Relaxed surfaces of Be2Ge3O8 (Pmn21)

Miller indices refer to the conventional cell with roughly a = 2.8 Å, b = 18.1 Å, c = 4.5 Å. A slab's termination, or an adsorbate's site, needn't be the most stable one. Unless it was free, the lattice is the bulk crystal's, which may come from another functional.

A (010) slab (4 Be, 6 Ge and 16 O atoms), relaxed in r2SCAN with the first 11 atoms held:
26
Lattice="2.8435 0 0 0 4.4548 0 0 0 30.4225" pbc="T T F"
O 0 3.055 11.551
O 1.422 0.827 12.03
Ge 0 4.428 12.893
O 1.422 3.574 13.756
O 0 1.347 14.234
Ge 1.422 2.201 15.097
O 0 3.055 15.961
O 1.422 0.828 16.439
Ge 0 4.429 17.301
O 1.422 3.569 18.164
O 0 1.329 18.656
O 0 3.063 7.171
Be 1.422 2.39 7.276
O 1.422 0.874 7.615
Ge 0 4.445 8.439
O 1.422 3.548 9.32
O 0 1.335 9.829
Ge 1.422 2.201 10.69
Ge 1.422 2.204 19.523
O 0 3.067 20.383
O 1.422 0.848 20.856
Be 0 0.061 21.018
Be 1.422 0.906 22.647
O 0 0.078 22.743
Be 0 3.019 23.147
O 1.422 2.349 23.23

A (010) slab (4 Be, 6 Ge and 16 O atoms), relaxed in r2SCAN:
26
Lattice="2.8435 0 0 0 4.4548 0 0 0 31.5028" pbc="T T F"
O 0 1.568 6.84
Ge 1.422 2.092 7.816
O 0 3.173 8.592
O 1.422 0.866 9.189
Ge 0 4.397 10.007
O 1.422 3.535 10.861
O 0 1.293 11.376
Ge 1.422 2.179 12.232
O 0 3.048 13.078
O 1.422 0.836 13.59
Be 0 0.016 13.754
Be 1.422 0.898 15.314
O 0 0.062 15.45
O 1.422 2.29 16.053
Be 0 3.125 16.189
Be 1.422 2.244 17.749
O 0 3.063 17.912
O 1.422 0.821 18.425
Ge 0 4.406 19.27
O 1.422 3.521 20.127
O 0 1.307 20.642
Ge 1.422 2.169 21.496
O 0 3.093 22.314
O 1.422 0.945 22.911
Ge 0 4.32 23.686
O 1.422 3.796 24.662

A (001) slab (12 Be, 18 Ge and 48 O atoms), relaxed in r2SCAN with the first 30 atoms held:
78
Lattice="2.8435 0 0 0 18.0807 0 0 0 26.863" pbc="T T F"
Be 1.422 9.477 11.003
O 0 4.169 11.417
O 0 13.42 11.405
O 0 17.842 11.423
Ge 1.422 3.306 12.277
Be 1.422 7.045 12.346
Ge 1.422 12.555 12.284
Ge 1.422 16.979 12.277
O 1.422 8.742 12.397
O 0 2.444 13.131
O 0 11.703 13.147
O 0 16.115 13.13
O 0 6.878 13.163
Be 0 8.603 13.231
O 1.422 4.661 13.632
O 1.422 13.912 13.645
O 1.422 0.239 13.65
Ge 0 1.102 14.504
Ge 0 5.526 14.511
Ge 0 14.775 14.505
O 0 9.339 14.624
Be 0 11.035 14.573
O 1.422 1.965 15.358
O 1.422 6.378 15.375
O 1.422 11.202 15.391
O 1.422 15.637 15.358
Be 1.422 9.477 15.458
O 0 4.169 15.872
O 0 13.42 15.86
O 0 17.842 15.878
O 0 3.889 6.855
O 0 13.047 6.859
O 0 17.556 6.879
Ge 1.422 3.385 7.839
Ge 1.422 12.545 7.841
Ge 1.422 17.032 7.854
O 1.422 8.952 8.026
Be 1.422 7.451 8.338
Be 0 9.44 8.531
O 0 2.297 8.616
O 0 6.792 8.649
O 0 11.385 8.607
O 0 15.925 8.604
O 1.422 0.156 9.239
O 1.422 4.596 9.214
O 1.422 13.766 9.216
Ge 0 1.105 10.045
Ge 0 5.543 10.021
Ge 0 14.74 10.047
O 0 9.408 10.212
Be 0 11.042 10.19
O 1.422 1.952 10.901
O 1.422 6.376 10.908
O 1.422 11.266 10.94
O 1.422 15.615 10.878
Ge 1.422 3.309 16.723
Ge 1.422 16.984 16.717
Be 1.422 7.049 16.78
Ge 1.422 12.545 16.758
O 1.422 8.722 16.871
O 0 2.396 17.547
O 0 16.072 17.537
O 0 6.829 17.594
O 0 11.687 17.611
Be 0 8.562 17.724
O 1.422 4.538 18.144
O 1.422 0.112 18.152
O 1.422 13.811 18.191
Ge 0 1.182 18.929
Ge 0 14.904 18.941
Ge 0 5.592 18.963
O 0 9.061 19.193
Be 0 11.379 19.17
Be 1.422 9.604 19.588
O 1.422 11.138 19.769
O 1.422 1.713 19.906
O 1.422 15.445 19.919
O 1.422 6.084 19.955

A (041) slab (16 Be, 24 Ge and 64 O atoms), relaxed in r2SCAN with the first 44 atoms held:
104
Lattice="2.8435 0 0 0 25.3857 0 0 0 26.09" pbc="T T F"
O 1.422 4.728 10.94
Be 0 7.89 10.88
O 1.422 8.583 11.345
Ge 1.422 10.492 11.356
O 1.422 12.414 11.373
Ge 0 13.632 11.38
O 1.422 14.845 11.382
Ge 1.422 16.765 11.419
Ge 0 0.795 11.53
O 1.422 2.008 11.548
O 1.422 18.684 11.455
Ge 0 19.898 11.458
O 1.422 21.112 11.46
Ge 1.422 23.032 11.498
O 1.422 24.948 11.512
Be 0 5.215 11.631
Be 1.422 3.484 12.095
O 0 6.717 12.107
Be 1.422 7.401 12.604
O 0 10.491 12.569
O 0 16.749 12.633
O 0 23.017 12.711
O 0 3.939 12.794
O 0 13.618 13.296
O 0 19.907 13.377
O 0 0.784 13.452
O 1.422 7.855 14.113
Be 0 11.017 14.053
O 1.422 11.71 14.518
Ge 1.422 13.619 14.529
O 1.422 15.541 14.545
Ge 0 16.759 14.552
O 1.422 17.972 14.555
Ge 1.422 19.892 14.592
O 1.422 21.811 14.628
Ge 0 23.025 14.631
O 1.422 24.239 14.633
Ge 1.422 0.773 14.671
O 1.422 2.689 14.684
Ge 0 3.922 14.703
O 1.422 5.135 14.72
Be 0 8.342 14.804
Be 1.422 6.611 15.267
O 0 9.844 15.28
O 0 7.351 6.914
O 0 13.711 7.02
O 0 20.005 7.097
O 1.422 1.683 7.798
Be 0 4.895 7.997
Ge 1.422 7.422 8.016
O 1.422 9.398 7.981
O 1.422 5.425 8.108
O 1.422 11.716 8.076
Ge 1.422 13.692 8.104
O 1.422 15.678 8.124
O 1.422 18.002 8.15
Be 0 2.119 8.235
Ge 1.422 19.992 8.179
O 1.422 21.99 8.175
O 1.422 24.337 8.239
Ge 0 10.552 8.301
Ge 0 16.836 8.389
Ge 0 23.153 8.465
Be 1.422 0.505 8.861
O 0 3.606 8.943
O 0 7.45 9.365
Be 1.422 4.134 9.496
O 0 13.666 9.466
O 0 19.949 9.546
O 0 0.743 9.654
O 0 10.491 10.113
O 0 16.801 10.207
O 0 23.048 10.28
O 0 13.707 15.726
O 0 19.855 15.809
O 0 0.743 15.889
Be 1.422 10.552 15.868
O 0 7.089 15.99
O 0 16.542 16.523
O 0 3.884 16.616
O 0 22.985 16.55
Be 0 14.763 16.879
O 1.422 11.037 17.316
Ge 0 19.827 17.617
Ge 0 0.747 17.701
O 1.422 14.795 17.679
Ge 0 7.064 17.823
O 1.422 18.628 17.813
O 1.422 20.957 17.916
Ge 1.422 22.995 17.913
O 1.422 24.954 17.947
O 1.422 1.893 17.975
Ge 1.422 3.901 17.981
O 1.422 5.86 17.968
Ge 1.422 16.688 17.993
Be 0 11.331 18.122
O 1.422 8.185 18.196
Be 1.422 13.405 18.577
O 0 12.857 18.704
Be 1.422 9.726 18.858
O 0 22.939 18.994
O 0 3.871 19.065
O 0 16.738 19.05
O 0 10.14 19.227
